Relaxed structures: amorphous Si20Ge13.5Se47.2S19.3

A learned potential made each cell by melting and quenching, and set its density. DFT then relaxed only the atoms.

A cell of the glass (Ge11S15Se38Si16), relaxed in r2SCAN-D3:
80
Lattice="13.7674 0 0 0 13.7674 0 0 0 13.7674" pbc="T T T"
S 12.393 3.444 0.101
S 1.87 7.663 0.056
Si 8.409 3.343 0.241
S 8.925 5.354 0.306
Se 6.134 3.004 0.46
Si 4.718 11.418 0.452
S 4.574 13.528 0.524
Ge 12.589 13.614 0.509
Se 11.838 11.378 0.768
Se 6.915 10.938 0.916
Se 5.405 7.398 1.001
Si 3.377 8.347 1.44
Se 1.065 13.647 1.365
Ge 11.584 1.893 1.512
Se 1.977 4.211 1.621
Si 1.438 6.414 1.733
Se 9.242 1.864 1.802
Si 13.488 4.126 1.809
Se 9.395 8.328 1.937
Se 3.273 10.548 2
S 13.123 6.221 2.185
Ge 9.773 5.932 2.408
S 2.645 7.371 3.193
Se 12.812 2.667 3.409
Se 7.5 5.782 3.876
Ge 8.146 8.349 3.992
Se 7.816 11.722 5.081
Se 10.861 0.141 5.214
S 10.186 3.729 5.488
Se 10.102 7.621 5.618
Ge 8.96 5.625 5.721
Ge 13.43 6.081 5.783
Se 4.353 9.747 5.844
Se 2.536 12.926 5.789
Se 1.438 4.266 5.96
Se 4.684 6.191 5.957
Se 12.992 10.876 6.061
S 1.249 7.714 6.402
Ge 8.945 13.357 6.486
Si 2.488 6.056 6.749
Ge 6.483 10.65 6.673
Si 11.826 12.663 6.876
Se 7.651 1.465 7.125
Si 0.826 12.113 7.087
Si 3.557 11.513 7.219
Si 9.255 3.136 7.287
Si 5.03 7.911 7.334
Se 7.162 8.623 7.695
Se 8.047 4.983 7.854
S 13.411 13.677 7.911
Se 12.679 3.607 8.22
Se 10.06 12.21 8.241
Se 12.262 5.919 8.313
Se 5.471 12.123 8.266
S 1.977 10.959 8.495
Se 10.743 2.49 8.931
Ge 5.095 2.961 8.928
S 2.806 2.106 9.002
Se 2.917 5.773 8.987
S 3.984 7.744 9.174
S 10.2 8.52 9.607
Se 13.528 7.008 10.06
Se 5.647 1.004 10.723
Si 3.292 1.269 10.827
Si 11.96 8.481 10.807
Se 5.362 4.517 10.887
Se 13.046 10.501 10.895
S 2.4 13.152 11.354
Si 9.452 9.049 11.559
Se 7.465 8 11.687
Se 8.649 2.653 11.828
Se 9.337 11.313 11.791
Se 12.178 0.038 11.949
Si 6.384 2.856 11.975
Se 4.433 10.287 12.254
Si 11.568 11.615 12.273
Se 2.784 2.513 12.656
S 11.05 8.212 12.73
Ge 6.213 9.111 13.349
Ge 2.567 0.288 13.406

A cell of the glass (Ge11S16Se38Si16), relaxed in r2SCAN-D3:
81
Lattice="13.8225 0 0 0 13.8225 0 0 0 13.8225" pbc="T T T"
Se 9.287 2.531 0.059
Si 8.533 10.262 0.536
Ge 13.5 1.809 0.559
Si 1.584 8.343 0.882
Se 10.673 10.614 1.049
Se 12.895 13.421 1.07
Se 3.096 13.657 1.197
S 3.449 9.305 1.276
Se 5.703 6.453 1.589
S 13.785 9.538 1.571
Se 2.06 6.231 1.697
Si 7.345 8.034 1.752
S 0.759 2.807 2.21
Se 6.951 10.219 2.238
Si 3.873 7.544 2.401
Ge 9.126 2.349 2.465
Se 11.664 5.235 2.528
Ge 2.067 1.091 2.926
Se 7.801 0.513 3.087
S 8.093 4.221 3.101
Se 11.178 1.777 3.419
Se 8.79 7.678 3.501
Si 9.636 5.596 3.598
Se 10.455 11.557 3.9
Se 3.661 2.487 4.033
Se 0.793 13.31 4.147
Ge 9.832 13.789 4.247
Ge 1.993 5.911 4.479
Se 3.675 7.78 4.613
Si 12.385 5.444 4.761
Se 4.596 12.811 4.801
Se 13.716 7.226 4.982
S 13.331 3.66 5.537
Si 2.447 12.788 5.626
Si 4.274 1.048 5.719
Se 10.343 5.599 5.761
Si 10.401 11.61 6.193
Se 1.977 10.718 6.396
Se 9.977 0.015 6.599
Se 12.398 10.707 6.649
Se 6.192 1.783 6.715
S 2.603 0.624 6.991
Se 8.744 10.261 6.969
S 5.23 5.404 7.109
Si 13.725 4.327 7.518
Se 1.775 5.665 7.559
Se 5.555 8.959 7.927
Ge 5.559 3.516 8.223
Si 1.898 11.211 8.639
S 12.297 5.454 8.674
Ge 5.651 6.787 8.83
Se 13.798 2.46 8.858
Si 12.416 11.063 8.916
Si 8.963 11.08 9.066
S 3.765 12.097 9.157
S 0.259 12.441 9.222
Se 3.66 2.756 9.438
Se 7.849 6.152 9.468
S 10.703 12.287 9.45
Ge 2.655 4.89 9.64
S 2.09 9.284 9.558
Ge 4.223 9.955 9.638
Se 7.189 12.438 9.573
Se 7.302 3.895 9.828
Se 12.527 9.18 10.048
Si 13.169 4.204 10.186
S 8.619 9.483 10.44
Se 4.12 6.468 10.623
S 1.043 4.916 11.242
Si 7.162 10.858 11.215
Se 11.312 4.148 11.568
Se 5.199 9.838 11.78
Se 0.905 1.441 12.409
Se 11.569 10.043 12.46
Se 1.485 11.28 12.501
S 0.958 8.051 12.697
Se 7.926 11.994 13.005
Si 13.67 9.806 13.249
S 8.236 8.239 13.642
Ge 11.5 3.12 13.652
Ge 1.147 13.229 13.706

A cell of the glass (Ge11S16Se38Si16), relaxed in r2SCAN-D3:
81
Lattice="13.8225 0 0 0 13.8225 0 0 0 13.8225" pbc="T T T"
Ge 7.755 6.655 0.597
Si 10.204 0.078 0.845
Se 12.405 0.735 0.793
Se 3.131 5.125 0.989
Si 4.849 6.666 1.091
Ge 4.064 10.442 1.143
S 9.932 11.796 1.148
Se 6.351 11.032 1.315
S 8.803 8.487 1.418
Se 11.576 6.024 1.965
Se 3.58 8.294 2.111
S 2.708 11.825 2.088
S 6.473 5.746 2.18
Si 10.375 7.798 2.68
Se 9.56 1.185 2.76
Se 12.038 9.372 2.817
Ge 4.152 13.704 2.795
Si 11.83 0.972 2.972
Ge 10.916 11.4 3.12
Se 13.052 2.617 3.943
Se 12.443 12.888 4.11
Se 6.129 8.88 4.285
S 5.753 12.704 4.31
Se 9.625 7.217 4.75
Se 2.746 0.459 4.877
Se 9.226 11.301 4.949
Ge 8.191 9.019 5.33
Se 3.176 7.17 5.608
Se 2.865 10.859 5.628
Si 4.182 12.775 5.665
Si 12.168 2.38 6.035
Ge 4.408 9.162 5.974
S 10.095 2.318 6.108
Se 12.611 9.754 6.426
S 6.45 5.626 6.505
Se 6.583 1.966 6.684
Ge 10.435 10.494 6.984
Si 4.442 6.123 7.138
S 13.14 0.917 7.256
Se 12.756 4.279 7.27
Se 3.665 4.075 7.627
Si 5.955 3.904 7.667
Se 8.538 9.245 7.652
Ge 10.17 3.895 7.92
Se 4.827 12.649 7.906
S 5.406 9.1 8.005
Si 5.992 0.679 8.499
Si 12.865 10.412 8.609
Si 12.946 2.438 8.759
S 0.83 11.505 8.926
Se 11.005 11.753 8.897
Se 4.394 7.412 9.027
Se 8.068 0.332 9.401
S 6.877 4.232 9.604
Se 12.919 8.349 9.557
S 4.578 1.603 9.817
Se 1.072 2.925 9.815
Se 11.031 2.567 9.886
Si 5.339 3.366 10.772
Si 0.687 12.2 10.939
Se 3.517 4.726 11.068
S 2.554 13.177 11.165
S 13.183 0.027 11.328
Ge 1.29 1.193 11.418
Ge 7.778 13.211 11.565
Se 7.89 10.847 11.684
Si 13.105 8.717 11.794
Se 12.754 5.335 12.176
S 5.781 13.419 12.476
Se 9.487 0.718 12.613
Se 4.023 10.293 12.557
Se 0.23 10.65 12.574
Se 0.516 7.011 12.708
Se 11.044 8.687 12.796
Si 6.01 11.337 12.916
Se 5.846 3.051 12.974
Se 5.981 7.363 13.047
Si 3.645 3.73 13.103
S 9.106 5.398 13.166
Se 1.998 2.154 13.508
Ge 11.083 6.415 13.471

A cell of the glass (Ge11S15Se38Si16), relaxed in r2SCAN-D3:
80
Lattice="13.7674 0 0 0 13.7674 0 0 0 13.7674" pbc="T T T"
Se 10.03 2.751 0.191
Si 9.505 0.533 0.377
Ge 12.326 2.92 0.692
Se 2.88 3.031 0.709
Ge 5.369 9.793 0.668
Se 3.069 10.025 1.026
Se 5.89 7.555 1.208
Si 3.793 1.075 1.367
Si 1.102 1.848 1.544
Si 11.031 12.12 1.555
Se 6.538 11.452 1.996
Se 13.216 12.038 2.13
S 10.435 10.172 2.169
S 5.651 1.057 2.358
S 2.168 0.23 2.456
Se 13.551 8.17 2.47
Se 9.702 13.7 2.558
Se 13.396 3.031 2.827
Se 6.563 4.556 3.042
Si 12.41 10.067 2.966
Si 5.57 2.622 3.831
Se 10.227 4.471 4.017
Se 8.883 7.98 3.995
Si 0.483 8.682 4.597
Se 3.571 2.945 4.714
Si 8.055 4.039 4.684
S 2.302 9.78 4.673
Se 4.53 6.824 4.812
S 12.683 10.055 5.09
Se 7.323 1.963 5.209
Si 9.624 6.263 5.304
S 4.755 11.299 5.833
Se 8.136 12.392 5.805
S 0.854 7.074 5.914
Ge 2.924 8.025 5.917
Ge 4.822 4.696 6.109
Ge 9.347 9.036 6.063
Se 10.158 11.279 6.168
S 8.039 5.335 6.374
Se 10.88 7.386 6.843
Ge 6.638 11.118 7.084
Se 7.439 8.957 7.474
Se 0.298 1.875 7.626
Si 3.881 10.968 7.742
Se 3.072 4.953 7.885
Se 1.797 12.185 7.963
Se 3.434 8.786 8.162
Se 4.371 1.409 8.553
Ge 2.109 0.831 8.727
S 0.116 9.198 9.084
Se 5.525 11.722 9.111
Si 4.331 3.645 9.19
Se 6.602 3.98 9.187
Si 0.009 2.612 9.787
Se 0.386 4.862 9.927
Si 1.082 10.911 9.924
Se 10.226 9.537 10.037
Se 10.321 5.831 10.506
Si 12.419 9.749 10.552
S 11.851 2.478 10.709
S 1.404 1.279 10.783
S 13.149 11.75 10.912
Se 6.099 7.241 10.97
Si 5.912 4.945 11.135
S 3.943 4.113 11.245
Se 2.878 10.601 11.183
Ge 12.217 4.633 11.276
Si 10.521 7.841 11.586
S 12.496 8.391 12.227
Se 6.235 10.553 12.336
Se 7.521 0.67 13.025
Se 7.067 4.556 13.059
Ge 7.153 6.93 13.064
Se 10.683 12.643 13.139
Se 4.157 13.534 13.216
Ge 2.161 11.768 13.328
Se 12.819 5.038 13.536
Se 9.242 7.987 13.462
S 13.561 1.202 13.742
Ge 6.336 12.497 13.677

A cell of the glass (Ge10S15Se37Si16), relaxed in r2SCAN-D3:
78
Lattice="13.6518 0 0 0 13.6518 0 0 0 13.6518" pbc="T T T"
Se 6.545 9.413 0.278
S 5.31 0.906 0.433
Se 0.711 4.671 0.621
Se 5.325 6.059 0.761
Se 4.068 2.66 0.917
Se 3.583 11.503 1.727
Si 6.242 7.806 1.903
Se 7.809 3.01 2.006
Ge 5.689 4.069 2.037
Si 5.053 13.206 2.111
Se 10.9 2.079 2.606
S 0.026 10.204 2.711
S 6.971 12.518 2.806
Se 1.845 6.887 2.935
S 8.09 7.295 2.866
Se 0.555 0.241 2.956
Ge 1.019 4.446 3.068
Se 5.106 8.597 3.715
Se 12.281 5.324 3.8
Se 4.307 0.651 3.962
Si 12.243 0.808 3.965
Si 13.578 11.908 3.964
Ge 0.946 8.687 4.164
Si 7.594 3.186 4.263
Si 11.097 3.416 4.424
Se 5.582 4.287 4.409
Si 7.149 8.164 4.592
S 11.592 12.519 4.553
Si 6.322 13.464 4.601
Se 8.527 9.863 5.209
Se 2.627 10.018 5.226
Se 9.253 4.428 5.283
Se 7.802 1.283 5.508
S 12.255 2.131 5.667
Se 12.994 8.35 5.914
Ge 13.222 6.04 5.955
Se 0.971 11.502 5.964
Se 1.739 5.133 6.217
S 5.796 12.164 6.229
Se 6.843 6.698 6.331
Si 7.439 10.979 6.879
Se 9.186 12.123 7.794
Se 5.531 3.928 7.873
Se 12.207 5.183 7.899
Ge 0.709 4.175 8.138
Ge 7.451 7.952 8.223
S 6.367 9.87 8.35
Se 0.5 1.838 8.382
Se 9.841 8.232 8.384
Se 12.289 10.9 8.68
Si 10.108 10.479 9.109
Se 3.909 0.852 9.324
S 8.797 4.31 9.27
S 7.264 1.027 9.417
Si 5.575 2.324 9.505
Si 6.747 4.845 9.577
S 10.624 1.351 9.756
Se 1.882 9.03 9.754
Se 2.175 4.623 9.947
Ge 2.127 2.258 10.045
S 6.539 6.919 9.985
Si 8.778 2.328 10.136
Ge 13.345 9.709 10.451
Ge 9.973 8.065 11.114
S 9.504 10.411 11.088
S 12.282 7.921 11.153
Se 5.733 3.736 11.315
Se 12.412 3.961 11.388
Si 11.06 2.163 11.707
Si 2.388 10.087 11.705
Se 4.302 11.356 11.657
Se 0.449 11.216 12.127
Se 1.912 1.451 12.211
Se 8.927 2.573 12.387
Ge 0.082 2.799 12.978
Se 12.178 0.969 13.27
S 2.919 8.771 13.336
Si 4.421 10.249 13.645

A cell of the glass (Ge11S16Se38Si16), relaxed in r2SCAN-D3:
81
Lattice="13.8225 0 0 0 13.8225 0 0 0 13.8225" pbc="T T T"
Se 3.869 3.937 0.132
Se 1.107 8.83 0.421
Se 7.188 4.251 0.57
S 0.366 5.224 0.569
Si 12.771 9.207 1.09
Se 1.275 1.898 1.496
Se 12.004 0.024 1.667
Si 11.467 11.645 1.723
Se 11.694 7.323 1.845
Si 3.263 2.887 2.061
Se 8.571 1.502 2.208
Se 8.203 5.183 2.478
S 4.745 1.48 2.725
S 12.965 10.499 2.769
Se 9.429 11.726 2.755
Si 10.144 0.049 3.009
Si 9.323 3.365 3.299
Se 11.634 3.371 3.401
Se 2.035 12.814 3.68
Se 2.965 4.306 3.843
Se 5.582 10.751 3.837
Ge 3.416 0.802 4.369
Se 5.682 7.097 4.653
Ge 3.671 11.636 4.865
Se 1.984 2.553 5.074
Se 10.617 0.181 5.228
Si 10.883 2.439 5.349
S 8.966 3.384 5.42
Se 9.151 8.015 5.411
Si 5.085 9.144 5.398
Se 2.896 9.668 5.877
Se 4.586 13.53 6.196
Se 12.357 9.811 6.291
Si 7.153 7.541 6.382
S 12.039 6.033 6.508
S 12.146 2.431 7.063
Ge 10.11 9.465 7.107
S 6.165 9.233 7.232
Se 8.998 11.434 7.406
Se 12.726 11.826 7.424
Ge 2.317 0.278 7.607
Si 12.619 4.39 7.728
Se 7.358 5.805 7.835
Se 3.584 6.548 7.841
Se 1.042 4.139 8.056
Si 12.024 6.873 8.5
Se 7.364 2 8.66
S 0.12 7.843 8.824
Se 2.556 11.737 8.83
Ge 1.587 6.189 9.101
Se 10.365 8.26 9.167
Si 0.283 11.847 9.238
S 3.361 1.45 9.258
Ge 5.494 6.179 9.271
Se 6.1 12.358 9.493
Se 13.568 0.245 9.574
S 11.815 5.027 9.582
Ge 8.274 11.101 9.833
Si 7.332 0.264 10.219
Ge 3.64 8.828 10.293
S 5.004 4.304 10.404
Si 6.794 3.142 10.532
Ge 1.712 1.038 10.682
Se 5.842 7.939 10.785
Se 9.311 13.209 10.753
S 8.496 4.412 10.896
S 0.345 10.777 11.074
Si 2.343 11.616 11.22
Se 2.365 6.438 11.421
Se 0.657 2.988 11.528
Se 6.398 1.478 11.993
Se 12.318 7.442 11.958
S 3.759 10.367 12.076
S 2.435 13.463 12.268
Si 8.794 4.97 12.92
Ge 0.567 6.921 12.947
S 9.055 7.096 13.053
Ge 1.552 3.503 13.617
Se 10.876 4.284 13.578
Si 11.036 6.549 13.63
Se 11.446 10.501 13.577
